Relaxed structures: Pnnm FeP2(010) on R-3m Sr3V2O8(0001)

2 cells of FeP2(010) on 1 of Sr3V2O8(0001), with [101] along [1-210]; the film is strained by +2.9% and −1.8% in the plane and +0.1% along its normal. The learned potential PET-MAD placed the film on the substrate, for up to three pairs of terminations. DFT then relaxed up to 6 Å on each side of the interface, with the rest of the substrate held and the rest of the film rigid, and the same atoms of each slab alone.

The interface (16 Fe, 24 O, 32 P, 9 Sr and 6 V atoms), relaxed in r2SCAN+rVV10:
87
Lattice="5.5787 0 0 -2.7894 4.8313 0 0 0 56" pbc="T T F"
Sr 5.482 0.011 6.817
O 2.416 0.122 7.059
O 4.235 2.178 7.246
O 1.511 2.726 7.446
V 2.739 1.606 7.83
O -2.598 4.674 9.097
Sr -0.165 3.414 9.235
O 2.885 1.289 9.503
V 5.573 0.002 10.775
O -0.07 1.635 11.27
O 1.397 3.991 11.307
O -1.423 4.078 11.442
Sr 2.789 1.61 11.915
Sr 0 3.221 13.335
O 1.395 0.806 13.933
O 4.183 0.806 13.933
O 2.789 3.22 13.933
V 0 0 14.518
O 0 3.221 15.745
Sr 2.789 1.61 15.98
O 0 0 16.216
V 0 3.221 17.443
O 2.789 0.001 18.028
O 1.395 2.415 18.028
O 4.183 2.415 18.028
Sr 0 0 18.626
Sr 2.789 1.61 20.046
O 1.319 4.059 20.507
O 0.087 1.587 20.669
O -1.466 3.939 20.674
V -0.003 3.216 21.175
O 3.156 1.6 22.486
Sr 2.538 4.74 22.716
O 0.237 3.359 22.849
V 2.76 1.557 24.156
O 1.179 1.008 24.469
O 2.94 3.13 24.792
O 3.895 0.56 24.95
Sr -0.091 3.117 25.122
P 1.046 2.214 28.013
P -0.356 4.625 28.006
Fe 3.075 1.775 28.899
Fe 1.691 4.198 28.909
P -0.376 1.395 29.516
P -1.768 3.809 29.519
P 2.405 1.387 30.887
P 1.012 3.806 30.889
Fe 0.339 1.806 31.62
Fe -1.056 4.221 31.621
P 3.851 2.223 32.359
P 2.457 4.639 32.361
P 1.049 2.217 33.695
P -0.346 4.632 33.695
Fe 3.122 1.801 34.438
Fe 1.727 4.217 34.438
P -0.382 1.39 35.176
P -1.777 3.805 35.176
P 2.404 1.392 36.506
P 1.009 3.808 36.506
Fe 0.334 1.804 37.248
Fe -1.061 4.22 37.248
P 3.838 2.214 37.989
P 2.443 4.63 37.989
P 1.049 2.217 39.321
P -0.346 4.632 39.321
Fe 3.122 1.801 40.063
Fe 1.727 4.217 40.063
P -0.382 1.39 40.802
P -1.777 3.805 40.802
P 2.404 1.392 42.131
P 1.009 3.808 42.131
Fe 0.334 1.804 42.873
Fe -1.061 4.22 42.873
P 3.838 2.214 43.615
P 2.443 4.63 43.615
P 1.057 2.221 44.932
P -0.337 4.637 44.932
Fe 3.118 1.8 45.665
Fe 1.723 4.215 45.665
P -0.391 1.384 46.393
P -1.786 3.8 46.393
P 2.356 1.364 47.743
P 0.961 3.78 47.743
Fe 0.266 1.765 48.378
Fe -1.128 4.181 48.378
P 3.812 2.203 49.206
P 2.418 4.619 49.206

The strained slab of Pnnm FeP2(010) alone (16 Fe and 32 P atoms), relaxed in r2SCAN+rVV10:
48
Lattice="5.5787 0 0 -2.7894 4.8313 0 0 0 34.56" pbc="T T F"
P 1.046 2.21 6.62
P -0.35 4.624 6.623
Fe 3.077 1.772 7.538
Fe 1.682 4.187 7.538
P -0.373 1.39 8.136
P -1.769 3.805 8.136
P 2.404 1.384 9.515
P 1.01 3.798 9.515
Fe 0.337 1.8 10.247
Fe -1.056 4.217 10.247
P 3.85 2.219 10.984
P 2.456 4.633 10.984
P 1.048 2.213 12.321
P -0.347 4.628 12.321
Fe 3.121 1.797 13.063
Fe 1.726 4.213 13.063
P -0.383 1.386 13.801
P -1.777 3.802 13.801
P 2.403 1.388 15.131
P 1.009 3.804 15.131
Fe 0.333 1.8 15.873
Fe -1.062 4.216 15.873
P 3.837 2.21 16.614
P 2.443 4.626 16.614
P 1.048 2.213 17.946
P -0.347 4.628 17.946
Fe 3.121 1.797 18.689
Fe 1.726 4.213 18.689
P -0.383 1.386 19.427
P -1.777 3.802 19.427
P 2.403 1.388 20.757
P 1.009 3.804 20.757
Fe 0.333 1.8 21.498
Fe -1.062 4.216 21.498
P 3.837 2.21 22.24
P 2.443 4.626 22.24
P 1.057 2.218 23.558
P -0.338 4.633 23.558
Fe 3.117 1.796 24.29
Fe 1.723 4.211 24.29
P -0.392 1.38 25.018
P -1.786 3.796 25.018
P 2.355 1.36 26.368
P 0.961 3.776 26.368
Fe 0.266 1.761 27.003
Fe -1.129 4.177 27.003
P 3.812 2.199 27.831
P 2.417 4.615 27.831
